Relaxed structures from a DFT study of the N vacancy at the I1 stacking fault on (0001) in GaN (P63mc)

They can include metastable forms and reference structures, such as a clean host or a free molecule. Learned potentials proposed many of the starting structures, and made any amorphous part.

A guest at one site (Ga108N107, charge +1), relaxed in r2SCAN:
215
Lattice="9.551 -5.5143 0 0 11.0286 0 -1.5918 0.9191 23.3344" pbc="T T T"
N 4.776 -2.756 1.947
N 7.978 -2.753 1.945
N 0.013 0.015 1.945
N 3.171 0.015 1.945
N 6.366 0.001 1.946
N 4.757 2.762 1.945
N 7.96 2.757 1.947
N 0.006 5.497 1.945
N 3.178 5.497 1.945
N 6.369 5.516 1.946
N 1.592 8.27 1.946
Ga 4.778 -0.917 2.593
Ga 7.954 -0.915 2.595
Ga -0.007 1.834 2.595
Ga 3.19 1.835 2.594
Ga 6.367 1.836 2.593
Ga 1.592 4.603 2.594
Ga 4.781 4.599 2.595
Ga 7.957 4.597 2.593
Ga 0.003 7.354 2.593
Ga 3.182 7.354 2.593
Ga 6.368 7.35 2.593
Ga 1.592 10.104 2.595
N 6.371 -3.674 4.537
N 4.773 -0.916 4.538
N 7.956 -0.917 4.538
N 0.01 1.845 4.528
N 3.173 1.845 4.527
N 6.364 1.84 4.538
N 1.592 4.584 4.527
N 4.778 4.597 4.538
N 7.962 4.598 4.537
N 0 7.349 4.538
N 3.184 7.349 4.537
N 1.592 10.107 4.538
Ga 4.776 -2.757 5.186
Ga 7.956 -2.751 5.186
Ga 3.18 -0.005 5.186
Ga 6.364 0.002 5.188
Ga 1.592 2.758 5.202
Ga 4.779 2.763 5.186
Ga 7.959 2.758 5.186
Ga -0.007 5.515 5.186
Ga 3.19 5.515 5.186
Ga 6.371 5.517 5.188
Ga 1.592 8.268 5.188
Ga 0.003 11.023 5.186
N 4.776 -2.757 7.131
N 7.962 -2.758 7.129
N 0 0.003 7.129
N 3.183 0.003 7.129
N 6.368 0 7.133
N 1.592 2.758 7.137
N 4.773 2.757 7.129
N 7.959 2.758 7.131
N 0.002 5.513 7.129
N 3.182 5.513 7.129
N 6.367 5.515 7.133
N 1.592 8.272 7.133
Ga 6.367 -3.676 7.779
Ga 1.592 -0.918 7.779
Ga 4.776 -0.919 7.779
Ga 7.96 -0.919 7.779
Ga -0.001 1.838 7.784
Ga 3.185 1.838 7.784
Ga 6.367 1.839 7.779
Ga 1.592 4.597 7.784
Ga 4.775 4.595 7.779
Ga 7.959 4.596 7.779
Ga 0 7.353 7.779
Ga 3.184 7.353 7.779
N 6.368 -3.675 9.726
N 1.592 -0.918 9.726
N 4.775 -0.918 9.726
N 7.96 -0.919 9.726
N 0 1.839 9.729
N 3.184 1.839 9.729
N 6.367 1.839 9.726
N 1.592 4.596 9.729
N 4.775 4.596 9.726
N 7.96 4.596 9.726
N 0 7.352 9.726
N 3.184 7.352 9.726
Ga 4.776 -2.757 10.369
Ga 7.959 -2.756 10.371
Ga 0 0 10.371
Ga 3.184 0 10.371
Ga 6.367 0.001 10.369
Ga 1.592 2.758 10.372
Ga 4.776 2.758 10.371
Ga 7.959 2.758 10.369
Ga 0 5.515 10.371
Ga 3.184 5.515 10.371
Ga 6.368 5.515 10.369
Ga 1.592 8.271 10.369
N 4.776 -2.757 12.321
N 7.959 -2.757 12.322
N 0 0 12.322
N 3.184 0 12.322
N 6.367 0 12.321
N 1.592 2.758 12.323
N 4.776 2.758 12.322
N 7.959 2.757 12.321
N 0 5.515 12.322
N 3.184 5.515 12.322
N 6.368 5.515 12.321
N 1.592 8.272 12.321
Ga 7.959 -4.595 12.965
Ga 3.184 -1.838 12.965
Ga 6.367 -1.838 12.965
Ga 1.592 0.919 12.965
Ga 4.776 0.919 12.965
Ga 7.959 0.919 12.965
Ga 0 3.677 12.966
Ga 3.184 3.677 12.965
Ga 6.368 3.677 12.965
Ga 1.592 6.434 12.965
Ga 4.776 6.434 12.965
Ga 0 9.191 12.965
N 7.959 -4.595 14.918
N 3.184 -1.838 14.918
N 6.368 -1.838 14.918
N 1.592 0.919 14.919
N 4.776 0.919 14.918
N 7.959 0.919 14.918
N 0 3.677 14.919
N 3.184 3.677 14.919
N 6.368 3.677 14.918
N 1.592 6.434 14.918
N 4.776 6.434 14.918
N 0 9.191 14.918
Ga 4.776 -2.757 15.554
Ga 7.959 -2.757 15.554
Ga 0 0 15.554
Ga 3.184 0 15.554
Ga 6.368 0 15.554
Ga 1.592 2.757 15.554
Ga 4.776 2.758 15.554
Ga 7.959 2.757 15.554
Ga 0 5.515 15.554
Ga 3.184 5.515 15.554
Ga 6.368 5.515 15.554
Ga 1.592 8.272 15.554
N 4.776 -2.756 17.511
N 7.959 -2.757 17.512
N 0 0 17.512
N 3.183 0 17.511
N 6.368 0 17.512
N 1.592 2.758 17.512
N 4.775 2.758 17.511
N 7.959 2.757 17.511
N 0 5.514 17.512
N 3.184 5.515 17.512
N 6.368 5.515 17.511
N 1.592 8.271 17.511
Ga 7.959 -4.595 18.143
Ga 3.184 -1.838 18.143
Ga 6.367 -1.838 18.143
Ga 1.592 0.919 18.143
Ga 4.775 0.92 18.143
Ga 7.959 0.92 18.143
Ga 0 3.677 18.141
Ga 3.184 3.677 18.143
Ga 6.367 3.677 18.143
Ga 1.592 6.434 18.143
Ga 4.776 6.434 18.143
Ga 0 9.19 18.143
N 7.959 -4.594 20.106
N 3.184 -1.838 20.102
N 6.369 -1.838 20.106
N 1.592 0.921 20.106
N 4.775 0.92 20.102
N 7.96 0.919 20.106
N 0 3.677 20.107
N 3.183 3.676 20.106
N 6.367 3.677 20.102
N 1.591 6.433 20.106
N 4.776 6.434 20.102
N 0 9.191 20.102
Ga 4.774 -2.757 20.733
Ga 7.958 -2.757 20.726
Ga 3.185 0 20.733
Ga 6.365 0.002 20.732
Ga 1.593 2.757 20.726
Ga 4.777 2.757 20.733
Ga 7.959 2.759 20.733
Ga 0 5.516 20.726
Ga 3.186 5.516 20.732
Ga 6.366 5.514 20.733
Ga 1.592 8.273 20.733
Ga 0 11.027 20.732
N 4.778 -2.756 22.693
N 7.963 -2.755 22.709
N 3.182 0.002 22.693
N 6.365 0.002 22.691
N 1.588 2.76 22.709
N 4.773 2.759 22.693
N 7.959 2.755 22.693
N 0 5.51 22.709
N 3.186 5.516 22.691
N 6.37 5.516 22.693
N 1.592 8.269 22.693
N 0 11.027 22.691
Ga 3.184 -1.838 23.325
Ga 6.361 -1.831 23.323
Ga 1.59 0.91 23.324
Ga 4.773 0.921 23.325
Ga 7.95 0.922 23.324
Ga 0 3.677 23.281
Ga 3.191 3.683 23.324
Ga 6.367 3.677 23.325
Ga 1.601 6.436 23.324
Ga 4.778 6.435 23.325
Ga 0 9.188 23.325
Ga -1.59 11.939 23.323

A guest at one site (Ga108N107, charge +1), relaxed in r2SCAN:
215
Lattice="9.551 -5.5143 0 0 11.0286 0 -1.5918 0.9191 23.3344" pbc="T T T"
Ga 7.96 -2.754 0
Ga 3.184 -0.006 0.002
Ga 6.373 -0.003 0.002
Ga 9.549 -0.001 0
Ga 1.586 2.761 0.002
Ga 4.782 2.761 0.002
Ga 7.959 2.76 0
Ga 3.184 5.521 0.002
Ga 6.369 5.513 0
Ga 9.546 5.512 0.002
Ga 1.594 8.271 0
Ga 4.773 8.271 0
N 4.775 -2.753 1.945
N 7.963 -2.758 1.945
N 3.184 0.013 1.935
N 6.37 -0.001 1.945
N 1.602 2.752 1.935
N 4.765 2.752 1.935
N 7.956 2.756 1.945
N 0.003 5.513 1.945
N 3.184 5.518 1.945
N 6.364 5.513 1.945
N 1.592 8.276 1.945
N -0.003 11.028 1.945
Ga 6.367 -3.676 2.593
Ga 4.782 -0.918 2.593
Ga 7.963 -0.92 2.596
Ga -0.003 1.833 2.593
Ga 3.184 1.839 2.609
Ga 6.371 1.833 2.593
Ga 1.595 4.601 2.593
Ga 4.772 4.601 2.593
Ga 7.956 4.594 2.596
Ga 0 7.353 2.593
Ga 3.184 7.357 2.596
Ga 1.585 10.11 2.593
N 6.367 -3.676 4.538
N 1.594 -0.917 4.536
N 4.773 -0.917 4.536
N 7.959 -0.918 4.54
N 0.003 1.84 4.536
N 3.184 1.839 4.544
N 6.365 1.84 4.536
N 1.592 4.593 4.536
N 4.775 4.593 4.536
N 7.959 4.596 4.54
N 0 7.353 4.538
N 3.184 7.353 4.54
Ga 4.776 -2.757 5.186
Ga 7.959 -2.757 5.186
Ga 0 0.001 5.186
Ga 3.184 -0.001 5.191
Ga 6.367 0.001 5.186
Ga 1.591 2.758 5.191
Ga 4.777 2.758 5.191
Ga 7.959 2.758 5.186
Ga 0 5.515 5.186
Ga 3.184 5.514 5.186
Ga 6.367 5.515 5.186
Ga 1.592 8.272 5.186
N 4.776 -2.756 7.133
N 7.96 -2.757 7.133
N 0 0.001 7.133
N 3.184 0.001 7.136
N 6.367 0.001 7.133
N 1.592 2.758 7.136
N 4.775 2.758 7.136
N 7.959 2.757 7.133
N 0.001 5.515 7.133
N 3.184 5.515 7.133
N 6.367 5.515 7.133
N 1.592 8.273 7.133
Ga 6.367 -3.676 7.778
Ga 1.591 -0.919 7.779
Ga 4.776 -0.919 7.779
Ga 7.96 -0.919 7.778
Ga 0 1.838 7.779
Ga 3.184 1.839 7.78
Ga 6.368 1.838 7.779
Ga 1.592 4.596 7.779
Ga 4.775 4.596 7.779
Ga 7.959 4.596 7.778
Ga 0 7.353 7.778
Ga 3.184 7.353 7.778
N 6.367 -3.676 9.728
N 1.592 -0.919 9.729
N 4.776 -0.918 9.729
N 7.959 -0.918 9.728
N 0 1.839 9.729
N 3.184 1.839 9.73
N 6.367 1.839 9.729
N 1.592 4.596 9.729
N 4.776 4.596 9.729
N 7.959 4.596 9.728
N 0 7.353 9.728
N 3.184 7.353 9.728
Ga 4.776 -2.757 10.367
Ga 7.959 -2.757 10.367
Ga 0 0 10.368
Ga 3.184 0 10.368
Ga 6.368 0 10.368
Ga 1.592 2.758 10.368
Ga 4.776 2.758 10.368
Ga 7.959 2.758 10.367
Ga 0 5.515 10.367
Ga 3.184 5.515 10.368
Ga 6.368 5.515 10.367
Ga 1.592 8.272 10.367
N 4.776 -2.757 12.323
N 7.959 -2.757 12.323
N 0 0.001 12.323
N 3.184 0.001 12.324
N 6.367 0.001 12.323
N 1.592 2.758 12.324
N 4.775 2.758 12.324
N 7.959 2.758 12.323
N 0 5.515 12.323
N 3.184 5.515 12.323
N 6.368 5.515 12.323
N 1.592 8.272 12.323
Ga 7.959 -4.595 12.962
Ga 3.184 -1.838 12.962
Ga 6.367 -1.838 12.962
Ga 1.592 0.919 12.962
Ga 4.775 0.92 12.962
Ga 7.959 0.92 12.962
Ga 0 3.677 12.962
Ga 3.184 3.677 12.962
Ga 6.367 3.677 12.962
Ga 1.592 6.434 12.962
Ga 4.775 6.434 12.962
Ga 0 9.191 12.962
N 7.959 -4.595 14.92
N 3.184 -1.837 14.919
N 6.368 -1.838 14.918
N 1.592 0.92 14.92
N 4.775 0.92 14.92
N 7.96 0.919 14.918
N 0 3.677 14.92
N 3.183 3.677 14.92
N 6.367 3.676 14.919
N 1.592 6.434 14.92
N 4.775 6.434 14.918
N 0 9.191 14.918
Ga 1.592 2.758 15.548
Ga 4.776 -2.757 15.55
Ga 7.959 -2.757 15.551
Ga 0 0 15.551
Ga 3.184 0 15.551
Ga 6.368 0 15.55
Ga 4.776 2.758 15.551
Ga 7.959 2.758 15.55
Ga 0 5.515 15.551
Ga 3.184 5.515 15.551
Ga 6.367 5.515 15.55
Ga 1.592 8.273 15.55
N 4.776 -2.757 17.509
N 7.96 -2.756 17.513
N 0.001 0.001 17.513
N 3.183 0.001 17.513
N 6.368 0 17.509
N 1.592 2.758 17.515
N 4.774 2.758 17.513
N 7.959 2.758 17.509
N 0 5.514 17.513
N 3.184 5.514 17.513
N 6.367 5.515 17.509
N 1.592 8.272 17.509
Ga 3.184 -1.839 18.14
Ga 6.366 -1.837 18.14
Ga 1.592 0.918 18.133
Ga 4.777 0.918 18.14
Ga 7.958 0.92 18.14
Ga -0.001 3.677 18.133
Ga 3.185 3.677 18.133
Ga 6.369 3.677 18.14
Ga 1.592 6.436 18.14
Ga 4.777 6.435 18.14
Ga 7.957 6.433 18.14
Ga 0 9.19 18.14
N 3.184 -1.835 20.1
N 6.369 -1.839 20.1
N 1.592 0.924 20.116
N 4.777 0.918 20.099
N 7.961 0.918 20.1
N 0.004 3.675 20.116
N 3.18 3.675 20.116
N 6.365 3.676 20.1
N 1.592 6.436 20.099
N 4.773 6.433 20.1
N 7.957 6.433 20.099
N 0 9.193 20.1
Ga 4.775 -2.757 20.732
Ga 7.952 -2.763 20.731
Ga 3.193 -0.002 20.731
Ga 6.37 -0.001 20.733
Ga 1.592 2.758 20.688
Ga 4.782 2.751 20.731
Ga 7.959 2.758 20.732
Ga 0.002 5.524 20.731
Ga 3.182 5.524 20.731
Ga 6.364 5.513 20.733
Ga 1.592 8.275 20.733
Ga -0.009 11.026 20.731
N 4.775 -2.756 22.689
N 7.978 -2.761 22.687
N 0.006 0.019 22.687
N 3.178 0.019 22.687
N 6.369 0 22.688
N 4.757 2.754 22.687
N 7.959 2.758 22.689
N 0.013 5.501 22.687
N 3.171 5.501 22.687
N 6.366 5.514 22.688
N 1.592 8.274 22.688
